Relaxed structures: amorphous As43Sb10Te30Se17

A learned potential made each cell by melting and quenching, and DFT then relaxed it at 0 K.

A cell of the glass, with its volume free (As42Sb10Se17Te29), relaxed in r2SCAN+rVV10:
98
Lattice="14.3244 0 0 0 14.3244 0 0 0 14.3244" pbc="T T T"
As 10.959 9.483 0.248
As 0.126 11.035 0.196
Sb 10.869 13.819 0.31
As 12.084 5.908 0.499
Te 6.347 8.851 0.513
Te 7.746 3.337 0.631
Te 5.419 11.398 0.921
Te 3.501 4.997 1.054
Se 1.005 1.692 1.206
As 9.802 6.111 1.427
As 1.026 7.118 1.537
Te 4.892 0.413 1.858
As 12.976 7.66 2.016
Se 9.741 8.447 2.073
Te 2.092 9.502 2.091
As 11.146 11.863 2.103
As 13.574 12.246 2.203
Sb 2.238 13.931 2.327
Te 9.24 0.917 2.473
Sb 4.762 7.639 2.743
Te 11.893 3.191 2.813
Sb 5.985 3.822 2.833
As 4.294 11.5 3.38
Se 6.804 6.21 3.543
As 10.534 5.245 3.7
Sb 6.463 12.957 3.83
As 14.01 4.452 3.883
Te 14.17 10.349 3.96
As 10.383 13.347 3.982
As 12.661 6.525 4.204
Te 12.622 0.241 4.701
Te 2.553 6.612 4.689
As 5.223 9.564 4.68
Se 7.435 10.32 4.675
Te 7.987 2.917 4.816
Se 2.643 2.384 4.855
As 3.94 4.424 5.142
Te 11.698 10.672 5.565
Te 2.856 12.842 5.994
Se 9.106 7.704 6.295
Te 5.373 13.877 6.316
Te 13.691 3.881 6.481
Te 8.953 0.09 6.643
As 1.084 1.768 6.553
Te 11.235 1.889 6.611
As 13.231 12.497 6.602
As 10.023 5.532 6.836
As 0.078 8.612 6.788
As 6.312 6.147 6.877
As 7.903 4.25 7.083
Te 3.06 10.286 7.082
Se 4.477 4.572 7.47
Se 12.411 7.936 7.947
Te 1.617 6.818 7.993
Te 6.782 10.333 8.127
As 0.648 10.629 8.115
As 9.845 12.345 8.105
Se 2.35 2.102 8.542
Se 6.64 1.563 8.649
Se 12.089 13.151 8.606
Sb 8.659 8.274 8.829
Se 10.385 5.818 9.205
Se 6.682 6.56 9.241
As 8.71 1.089 9.866
As 0.324 1.451 9.854
Sb 11.306 3.181 9.905
Sb 13.823 7.04 9.905
As 13.943 3.832 10.16
Te 2.931 12.95 10.235
Se 8.861 13.029 10.229
As 5.615 13.285 10.242
As 5.237 2.517 10.344
Te 3.872 8.852 10.484
Te 0.41 9.763 10.564
As 6.417 9.627 10.69
As 7.287 3.685 11.167
Se 11.902 0.881 11.282
Te 10.979 10.401 11.261
Se 3.58 5.14 11.489
As 5.548 0.707 12.024
As 1.555 1.73 12.019
As 3.34 11.039 11.995
As 5.806 11.602 12.033
As 7.93 1.46 12.179
Se 10.552 4.127 12.209
Te 9.137 7.183 12.349
As 0.086 3.689 12.575
Te 12.654 12.263 12.661
As 11.643 7.585 13.045
As 9.033 9.915 13.025
Sb 3.708 7.202 13.074
As 6.481 4.844 13.208
As 4.322 3.645 13.274
Te 0.872 7.531 13.263
Sb 12.143 2.382 13.364
As 0.353 0.304 13.661
Te 8.46 12.777 13.785
As 1.943 12.757 14.184

A cell of the glass, with its volume free (As44Sb10Se17Te31), relaxed in r2SCAN+rVV10:
102
Lattice="14.5456 0 0 0 14.5456 0 0 0 14.5456" pbc="T T T"
As 8.149 3.111 0.046
Te 4 3.357 0.057
As 5.346 7.815 0.243
As 10.803 0.537 0.549
Te 9.247 12.949 0.505
As 7.707 7.032 0.566
Se 11.512 4.289 1.048
As 3.321 12.783 1.016
As 10.952 8.349 1.06
As 0.918 4.178 1.204
Se 11.902 10.498 1.178
Se 1.04 13.466 1.339
As 7.159 14.359 1.314
Te 6.376 10.818 1.797
As 4.801 5.007 1.865
As 4.121 1.421 1.977
As 13.41 5.471 2.017
As 2.504 6.017 1.995
Sb 14.478 9.834 1.958
Te 8.403 1.878 2.379
Se 2.799 9.18 2.682
Te 13.676 1.706 2.959
As 7.333 7.376 3.026
Sb 4.066 11.485 3.314
As 0.367 12.166 3.273
Se 12.602 12.805 3.378
As 5.07 3.105 3.532
As 8.409 5.212 3.624
As 9.43 8.55 3.665
Te 2.564 2.393 3.814
Te 13.099 4.118 4.237
As 10.601 6.359 4.16
Te 5.858 14.165 4.199
Se 2.141 5.75 4.3
Te 13.745 8.585 4.377
As 12.57 0.23 4.787
Sb 2.171 8.385 5.104
Te 8.772 12.956 5.184
Te 6.867 10.764 5.387
As 5.162 5.708 5.648
As 7.609 5.365 5.943
Te 10.702 10.994 5.943
As 0.258 0.256 5.98
As 8.828 9.122 6.021
Te 5.147 8.302 6.164
Se 2.458 11.022 6.23
Te 8.246 2.851 6.381
Te 4.128 13.989 6.364
Sb 14.448 11.129 6.507
As 10.248 6.243 6.624
As 0.089 6.181 6.69
Se 13.771 2.25 6.992
As 10.663 3.815 6.967
Te 4.502 2.1 7.278
Te 1.104 3.897 7.679
Te 12.433 7.005 7.848
Se 14.513 13.466 7.951
Se 10.755 0.438 8.17
Te 4.556 5.269 8.215
Te 8.348 14.056 8.214
As 1.523 7.606 8.301
As 0.066 9.627 8.788
Sb 9.31 11.448 9.029
Te 5.091 12.97 9.216
As 6.936 4.983 9.326
Sb 5.929 10.204 9.252
As 10.255 3.767 9.415
As 1.962 11.178 9.366
Se 8.015 7.137 9.48
As 4.914 1.359 9.789
Se 12.631 3.78 9.921
As 11.809 12.12 9.856
As 10.118 6.216 10.207
Sb 13.585 1.319 10.295
Te 7.561 1.815 10.369
Se 0.756 6.52 10.39
Te 3.563 9.376 10.564
As 11.259 14.465 10.609
Te 3.699 3.382 10.968
Sb 2.352 14.424 11.206
As 12.488 8.498 11.337
Te 7.752 10.876 11.355
Te 0.645 12.195 11.479
As 0.437 8.49 11.733
Sb 6.137 4.468 11.924
Te 4.871 13.398 12.107
Te 11.658 10.853 12.175
As 8.258 0.196 12.4
Se 9.364 5.552 12.42
Te 4.565 6.77 12.489
As 13.787 1.652 13.014
Sb 11.834 4.727 13.052
As 9.886 1.923 13.239
Se 1.553 1.071 13.397
Se 0.621 5.062 13.489
Te 12.579 13.902 13.474
As 12.318 7.375 13.577
As 6.55 1.28 13.858
As 5.522 10.153 13.931
As 0.204 7.381 14.013
Te 2.93 10.607 14.098
Se 8.959 8.99 14.418

A cell of the glass, with its volume free (As42Sb10Se17Te29), relaxed in r2SCAN+rVV10:
98
Lattice="14.4348 0 0 0 14.4348 0 0 0 14.4348" pbc="T T T"
As 5.151 2.231 0.119
As 8.167 0.862 0.26
As 9.809 5.999 0.343
Te 4.265 6.063 0.506
Te 12.631 12.299 0.556
Te 13.188 1.911 0.882
Te 3.067 3.596 0.947
As 9.735 2.635 1.111
As 0.921 11.504 1.093
As 9.048 11.81 1.152
As 7.117 8.375 1.398
As 4.761 0.335 1.699
As 2.292 0.562 1.742
Se 3.157 10.196 1.71
As 6.882 10.818 1.736
Sb 13.783 5.286 2.203
As 12.352 10.279 2.185
Se 8.188 13.819 2.208
As 11.237 1.089 2.446
Te 0.986 7.648 2.498
As 10.066 10.581 3.062
As 6.961 5.436 3.402
Te 11.614 6.42 3.616
Te 5.463 1.877 3.685
Te 8.197 7.738 3.714
Sb 1.958 13.217 3.722
Te 0.458 3.435 4.025
Te 13.67 13.749 4.088
As 13.651 11.118 4.226
Se 11.357 2.527 4.415
As 4.726 5.985 4.433
As 5.036 8.468 4.55
As 10.576 12.469 4.524
Te 5.053 12.048 4.585
As 8.966 2.233 4.668
As 2.678 8.904 5.2
As 13.12 7.809 5.264
As 7.691 4.22 5.448
Te 8.31 12.71 5.735
Se 2.401 0.357 5.777
Sb 1.37 5.446 5.771
Sb 4.957 0.067 6.092
As 12.015 11.238 6.077
As 11.025 8.932 6.179
As 3.494 10.9 6.357
Te 9.329 5.73 6.733
As 6.102 8.337 6.826
As 9.249 1.372 6.979
Se 13.58 6.169 6.979
Te 4.996 5.577 7.051
Te 8.019 10.395 7.182
As 1.357 11.828 7.239
As 2.567 8.096 7.548
Te 2.114 3.533 7.699
As 13.953 2.982 7.816
Se 0.708 9.628 8.037
Te 7.106 2.124 8.331
Se 10.76 2.809 8.278
As 4.495 9.543 8.259
Se 11.804 8.685 8.47
Te 13.988 0.526 8.725
As 10.557 13.519 8.657
Te 4.871 12.911 8.867
As 2.156 0.479 9.127
Sb 7.504 5.127 9.082
As 2.372 12.498 9.444
Se 8.322 13.229 9.555
As 10.764 1.168 10.045
Se 13.522 4.053 10.027
As 0.912 5.644 9.99
Se 8.216 7.662 9.985
Sb 10.252 10.193 9.994
Se 11.882 12.229 10.244
Te 4.462 7.341 10.501
As 8.306 1.016 10.599
Te 5.015 4.64 10.754
Se 14.143 7.534 10.949
Sb 11.642 6.746 11.049
Te 9.324 4.022 11.154
Sb 1.925 1.372 11.656
Te 6.974 10.833 11.885
Se 11.47 9.174 12.077
Te 4.654 1.017 12.202
Sb 6.876 7.977 12.169
Te 1.802 4.688 12.326
Se 2.9 10.486 12.269
Se 0.566 13.897 12.873
As 2.769 7.05 13.032
Te 10.034 14.318 13.116
Sb 0.421 10.436 13.151
Te 7.869 4.766 13.334
As 11.226 2.31 13.59
Se 11.783 5.628 13.556
As 4.219 9.632 14.119
As 5.741 11.568 14.086
Te 9.237 8.553 14.225
Te 0.313 7.696 14.254
As 2.308 13.219 14.393

A cell of the glass, with its volume free (As44Sb10Se17Te31), relaxed in r2SCAN+rVV10:
102
Lattice="14.6478 0 0 0 14.6478 0 0 0 14.6478" pbc="T T T"
Se 0.338 12.851 0.471
As 10.138 0.513 0.613
As 8.151 6.046 0.702
As 10.339 9.511 0.728
Te 4.289 3.797 0.779
Te 13.21 6.935 0.81
As 8.068 8.552 0.888
As 2.575 12.107 0.939
As 12.521 2.728 0.951
As 10.047 2.936 1.129
As 6.561 2.585 1.175
Sb 4.903 9.171 1.218
Se 11.723 12.577 1.391
As 5.888 0.241 1.539
As 13.581 11.097 1.62
Te 8.099 11.654 1.647
Te 2.348 9.836 2.392
As 5.661 11.481 2.473
Se 9.319 5.998 2.831
Se 2.984 2.363 2.948
Te 5.496 7.181 3.107
Te 11.625 9.013 3.107
As 0.746 5.027 3.285
As 8.026 8.011 3.311
Te 8.64 13.907 3.315
As 12.897 4.651 3.362
As 4.359 0.431 3.481
As 6.987 3.377 3.477
Te 0.736 14.119 3.484
Te 9.498 2.504 3.735
Sb 11.333 13.086 4.005
Te 14.413 11.57 4.103
Se 0.958 7.237 4.24
Te 12.93 2.146 4.291
Se 10.4 10.691 4.608
As 6.161 1.449 4.834
As 3.657 4.205 4.765
As 6.069 10.654 4.755
Te 3.507 10.993 5.377
As 1.276 4.014 5.49
Te 12.403 5.897 5.649
As 6.402 13.026 5.582
Te 1.418 14.574 6.161
As 4.455 2.437 6.308
As 7.018 7.682 6.329
Sb 11.501 3.349 6.498
As 1.29 6.313 6.5
Se 3.656 5.964 6.891
Te 10.337 14.052 6.913
As 13.584 14.353 7.044
Te 13.983 9.202 7.103
As 8.403 9.627 7.108
As 8.16 2.216 7.352
Se 8.607 6.139 7.373
As 10.234 7.951 7.47
As 1.002 11.234 7.542
As 8.015 12.981 7.495
Te 4.659 12.426 7.569
Te 6.118 3.875 7.754
As 12.103 10.943 7.81
Se 13.516 3.378 8.127
Te 5.094 8.015 8.108
As 6.859 0.35 8.441
As 13.856 12.494 8.71
As 13.577 1.191 9.022
Se 2.48 3.255 9.257
Te 9.493 3.284 9.317
Te 6.96 10.052 9.304
Te 2.415 10.555 9.721
Sb 10.971 0.622 9.879
Sb 1.809 0.805 9.856
As 10.52 7.974 9.917
As 11.852 10.019 10.139
Te 12.555 6.327 10.231
Sb 0.027 8.357 10.387
Se 7.986 14.488 10.528
Se 2.111 6.651 10.646
As 10.011 11.556 10.615
As 0.947 4.524 10.676
Se 4.172 14.521 10.69
As 7.591 8.328 11.277
Te 11.755 13.085 11.84
Se 5.266 9.04 11.874
Sb 1.092 11.857 11.947
Sb 8.148 1.949 12.056
Se 11.04 2.304 12.082
Te 0.783 1.356 12.444
Te 4.903 1.525 12.437
As 2.164 3.575 12.622
Te 8.84 10.241 12.64
Te 0.044 9.48 13.05
Te 5.663 5.255 13.159
Sb 3.916 7.35 13.273
Te 9.873 5.921 13.385
Te 5.349 12.348 13.398
As 3.137 10.922 13.455
As 12.1 0.95 13.792
Sb 13.143 4.669 13.792
As 11.461 7.994 13.759
Se 8.35 14.609 13.802
As 4.186 14.487 14.415
Se 1.043 4.568 14.466

A cell of the glass, with its volume free (As42Sb10Se17Te29), relaxed in r2SCAN+rVV10:
98
Lattice="14.4653 0 0 0 14.4653 0 0 0 14.4653" pbc="T T T"
As 6.843 6.524 0.006
Se 11.463 6.278 0.123
As 13.571 7.528 0.116
Te 8.302 4.448 0.685
Se 8.485 8.201 0.766
Sb 7.017 10.377 0.803
Se 10.897 13.569 0.912
Te 12.521 9.774 0.981
As 3.538 4.008 1.245
As 12.451 2.757 1.407
Te 3.642 13.776 1.639
Sb 9.657 1.25 1.666
Sb 0.912 12.919 1.682
As 1.639 2.473 1.847
As 5.277 2.367 2.029
Se 7.608 14.065 2.014
As 14.364 4.204 2.116
As 9.278 12.359 2.273
Se 1.39 10.506 2.681
As 9.321 5.323 2.99
Sb 3.895 10.232 2.972
As 5.898 4.418 3.306
As 7.9 7.298 3.535
Te 13.533 8.176 3.483
As 12.401 12.104 3.506
As 3.774 1.102 3.604
As 9.782 8.934 3.816
Te 13.977 14.137 3.913
Te 3.643 7.707 4.157
Te 10.272 0.961 4.458
As 7.975 3.919 4.593
As 10.262 12.861 4.562
As 11.455 7.433 4.836
Se 6.376 12.754 4.792
As 5.832 0.619 4.976
Te 4.045 4.139 5.149
Te 11.948 4.062 5.215
As 13.351 10.503 5.216
As 4.299 11.596 5.348
As 14.349 5.251 5.359
Te 0.937 2.794 5.804
Te 2.493 13.303 5.804
Te 7.772 6.127 6.055
Se 9.35 9.734 6.066
As 12.969 2.029 6.513
Te 2.396 8.841 6.477
As 11.686 9.241 6.601
As 4.982 14.36 7.206
Te 13.354 12.312 7.317
Te 4.698 10.013 7.42
Se 14.248 6.344 7.501
Sb 5.465 3.744 7.576
As 8.627 13.224 7.587
Se 7.406 0.776 7.787
Sb 10.302 5.979 8.096
Se 3.937 1.752 8.347
Te 3.99 5.853 8.633
Se 8.997 3.782 8.726
As 10.52 14.414 8.674
Sb 1.098 4.426 8.806
Te 0.393 10.104 8.799
Sb 0.258 0.408 9.016
Te 12.919 2.914 9.023
Te 8.866 8.202 9.258
As 11.666 12.313 9.324
Te 7.563 11.737 9.549
Te 2.478 12.84 9.652
Te 2.542 8.934 10.383
As 6.034 13.588 10.595
As 7.434 1.2 10.654
Se 1.339 1.95 10.818
As 13.199 13.554 10.841
As 9.573 0.032 10.979
Te 11.226 5.736 10.969
As 9.347 3.786 11.122
Se 0.697 5.519 11.149
As 0.512 11.855 11.179
Te 5.933 8.457 11.452
Sb 3.098 0.221 11.742
Sb 3.235 6.099 11.666
Se 10.805 1.952 11.783
As 9.477 7.618 11.763
As 7.354 6.31 12.038
As 13.751 8.338 12.191
Te 12.201 10.391 12.591
As 1.539 9.431 12.775
Te 8.342 11.456 13.087
As 6.303 13.139 13.064
Se 1.332 13.423 13.124
Te 4.199 3.724 13.152
Te 7.172 1.143 13.363
Se 3.901 11.106 13.464
As 12.278 4.136 13.8
As 1.044 2.276 13.916
As 4.947 9.09 13.873
As 0.226 4.631 14.159
Te 2.472 7.406 14.24
Se 13.462 1.105 14.443

A cell of the glass, with its volume free (As44Sb10Se17Te31), relaxed in r2SCAN+rVV10:
102
Lattice="14.612 0 0 0 14.612 0 0 0 14.612" pbc="T T T"
Se 5.993 8.892 0.102
Se 1.716 4.944 0.243
Sb 11.69 3.513 0.378
As 7.357 6.15 0.676
Se 14.029 2.516 0.889
As 8.374 4.026 1.63
Sb 13.353 0.118 1.661
As 5.121 5.76 1.705
Te 11.7 6.092 1.746
Te 4.031 11.916 1.92
Se 9.426 9.073 2.124
As 5.674 9.757 2.212
Te 1.524 7.524 2.345
Te 9.03 12.761 2.308
Te 9.92 0.732 2.637
As 7.996 7.265 2.79
Se 14.107 10.837 2.774
Te 1.318 14.508 2.759
Te 6.24 3.769 3.145
Sb 6.209 13.942 3.075
As 9.654 5.387 3.271
As 3.976 8.401 3.518
Te 2.395 3.574 3.579
As 0.406 5.33 3.597
As 0.308 9.069 4.163
Te 12.777 7.439 4.503
Te 8.041 1.418 4.589
Te 12.068 3.021 4.569
Te 3.204 10.618 4.617
Sb 0.346 12.537 4.573
Te 4.164 0.713 4.855
Se 12.607 13.717 4.895
Se 10.449 10.671 4.994
Te 6.414 12.017 5.095
As 13.719 1.186 5.442
Sb 9.068 12.823 5.63
As 3.11 4.664 5.836
As 1.063 6.156 5.843
Sb 5.406 6.888 5.899
Se 7.239 8.804 6.022
As 9.302 7.527 6.149
Sb 10.049 3.068 6.566
Se 14.064 10.571 6.883
As 12.674 8.593 6.978
As 5.456 14.513 6.979
As 10.391 9.56 7.087
As 14.425 4.448 7.181
Te 3.409 8.347 7.288
As 1.988 3.112 7.4
Te 5.484 2.532 7.533
Te 3.006 13.59 7.467
Se 10.789 0.934 7.849
As 13.165 1.33 7.874
Te 11.401 5.43 7.992
As 12.442 11.958 8.047
As 6.412 10.853 8.174
As 14.255 13.705 8.197
Se 5.887 5.714 8.302
As 8.905 6.344 8.259
Te 8.573 12.304 8.505
As 3.874 6.597 9.256
Te 7.497 2.448 9.427
As 2.622 4.393 9.429
As 2.929 11.78 9.391
As 0.248 5.113 9.561
Se 0.418 7.534 9.691
Sb 12.458 7.993 9.686
As 6.518 8.858 9.656
As 8.955 8.248 9.941
As 5.305 12.149 10.026
Te 12.737 10.792 10.44
As 14.363 13.681 10.668
Te 14.456 1.682 11.14
As 2.147 13.156 11.313
Te 3.263 9.249 11.427
As 5.932 2.809 11.514
Te 8.601 6.193 11.514
As 5.807 10.287 11.627
As 7.763 14.581 11.677
As 5.335 0.385 11.788
Te 2.399 2.346 11.835
As 10.784 12.99 11.933
Te 12.64 4.38 12.416
Se 4.577 6.011 12.523
As 12.235 6.929 12.511
Te 8.326 12.18 12.622
As 1.192 6.262 12.878
Te 1.594 11.094 12.885
Te 10.839 0.804 13.225
Se 7.617 3.168 13.231
As 3.179 7.666 13.584
As 10.004 6.639 13.702
As 8.291 0.913 13.916
Se 14.114 7.599 13.967
Se 11.811 9.892 14.022
Te 14.001 13.109 14.016
Sb 9.252 9.2 14.136
Se 5.229 12.461 14.123
As 11.495 12.267 14.201
As 5.049 0.232 14.259
Te 2.424 0.795 14.258
Sb 4.174 4.201 14.362
